Relaxed structures from a DFT study of the etch step F2(g) → 2 F (together on 1 S) (F2 breaking its F-F bond) on monolayer MoS2

They can include metastable forms and reference structures, such as a clean host or a free molecule. Learned potentials proposed many of the starting structures, and made any amorphous part.

A slab (F2Mo16S32), relaxed in r2SCAN+rVV10 with the first atom held:
50
Lattice="12.6927 0 0 -6.3464 10.9922 0 0 0 20" pbc="T T F"
S 1.587 0.916 6
S 4.752 0.922 6.009
S 7.922 0.922 6.006
S 11.09 0.916 5.996
S -0.005 3.673 6.006
S 3.172 3.671 6.005
S 6.337 3.67 6.007
S 9.502 3.668 5.996
S -1.597 6.429 6.001
S 1.582 6.425 6.005
S 4.752 6.419 6.009
S 7.925 6.42 6.008
S -3.181 9.168 6.008
S -0.009 9.167 6.009
S 3.163 9.166 6.007
S 6.339 9.167 6.007
Mo -0.012 1.816 7.549
Mo 3.164 1.839 7.563
Mo 6.338 1.839 7.563
Mo 9.512 1.839 7.558
Mo -1.617 4.595 7.551
Mo 1.599 4.598 7.562
Mo 4.756 4.586 7.564
Mo 7.924 4.585 7.561
Mo -3.18 7.337 7.563
Mo -0.008 7.334 7.563
Mo 3.166 7.339 7.565
Mo 6.339 7.336 7.563
Mo -4.766 10.083 7.562
Mo -1.596 10.082 7.564
Mo 1.579 10.083 7.563
Mo 4.749 10.084 7.56
S -0.027 3.659 9.018
S 1.579 0.92 9.119
S 4.751 0.923 9.119
S 7.926 0.924 9.117
S 11.095 0.918 9.118
S 3.176 3.669 9.123
S 6.342 3.67 9.12
S 9.505 3.67 9.118
S -1.598 6.422 9.119
S 1.582 6.43 9.123
S 4.755 6.421 9.12
S 7.925 6.419 9.119
S -3.182 9.167 9.12
S -0.008 9.167 9.12
S 3.166 9.171 9.12
S 6.337 9.168 9.118
F -0.371 3.416 10.736
F -1.013 2.957 12.413

A slab (F2Mo16S32), relaxed in r2SCAN+rVV10 with the first atom held:
50
Lattice="12.6927 0 0 -6.3464 10.9922 0 0 0 20" pbc="T T F"
S 1.587 0.916 6
S 6.358 3.645 5.942
S 4.774 6.405 5.936
S 3.175 9.157 5.941
S 4.759 0.902 5.971
S 7.946 0.909 5.963
S 11.128 0.918 5.987
S 3.176 3.642 5.961
S 9.545 3.659 5.987
S -1.574 6.39 6
S 1.582 6.403 5.96
S 7.958 6.409 5.955
S 0.001 9.144 5.971
S -3.163 9.151 5.98
S 6.369 9.161 5.955
S -0.006 3.646 6.068
Mo 3.187 1.825 7.536
Mo 6.354 1.821 7.513
Mo 9.522 1.818 7.534
Mo 1.624 4.587 7.533
Mo 4.776 4.569 7.491
Mo 7.928 4.572 7.505
Mo -3.161 7.321 7.536
Mo 0.013 7.321 7.536
Mo 3.185 7.325 7.491
Mo 6.359 7.321 7.5
Mo -4.747 10.068 7.536
Mo -1.577 10.067 7.531
Mo 1.594 10.066 7.513
Mo 4.763 10.054 7.504
Mo -0.001 1.797 7.597
Mo -1.605 4.574 7.597
S 4.772 6.404 9.045
S 11.078 0.841 9.083
S 1.617 0.888 9.115
S 4.778 0.909 9.084
S 7.93 0.899 9.076
S -0.011 3.643 9.143
S 3.223 3.668 9.068
S 6.346 3.659 9.059
S 9.454 3.654 9.083
S -1.582 6.43 9.115
S 1.628 6.431 9.068
S 7.927 6.402 9.069
S 3.181 9.14 9.059
S 6.347 9.137 9.069
S -3.162 9.152 9.09
S 0.016 9.157 9.084
F -1.002 3.069 10.434
F 0.844 4.139 10.488
